Relaxed surfaces of SrCu2GeS4 (I-42m)

Miller indices refer to the conventional cell with roughly a = 6.3 Å, c = 8.3 Å. A slab's termination, or an adsorbate's site, needn't be the most stable one. Unless it was free, the lattice is the bulk crystal's, which may come from another functional.

A (001) slab (4 Cu, 2 Ge, 8 S and 2 Sr atoms), relaxed in r2SCAN:
16
Lattice="6.2673 0 0 0 6.2673 0 0 0 23.7042" pbc="T T F"
S 1.23 1.388 8.408
S 5.037 4.88 8.408
Cu 0 3.134 8.488
Ge 0 0 9.631
Sr 3.134 3.134 10.016
S 5.001 1.186 11.059
S 1.266 5.081 11.059
Cu 0 3.134 11.812
Cu 3.134 0 11.892
S 1.867 1.948 12.645
S 4.4 4.32 12.645
Sr 0 0 13.688
Ge 3.134 3.134 14.073
Cu 3.134 0 15.216
S 4.364 1.746 15.296
S 1.903 4.521 15.296

A (001) slab with H2O added as an adsorbate (4 Cu, 2 Ge, 2 H, 1 O, 8 S and 2 Sr atoms), relaxed in r2SCAN with the first 9 atoms held:
19
Lattice="6.2673 0 0 0 6.2673 0 0 0 23.7042" pbc="T T F"
S 1.23 1.388 7.158
Cu 0 3.134 7.238
S 5.037 4.88 7.158
Ge 0 0 8.381
Sr 3.134 3.134 8.766
S 5.001 1.186 9.809
S 1.266 5.081 9.809
Cu 3.134 0 10.642
Cu 0 3.134 10.562
S 4.391 4.33 11.3
S 1.835 1.923 11.454
Sr 6.236 6.171 12.557
Ge 3.181 3.154 12.754
Cu 3.117 0.133 13.797
S 4.411 1.825 14.009
S 2.071 4.559 14.064
O 5.457 5.04 14.79
H 6.004 4.271 14.997
H 4.555 4.812 15.059
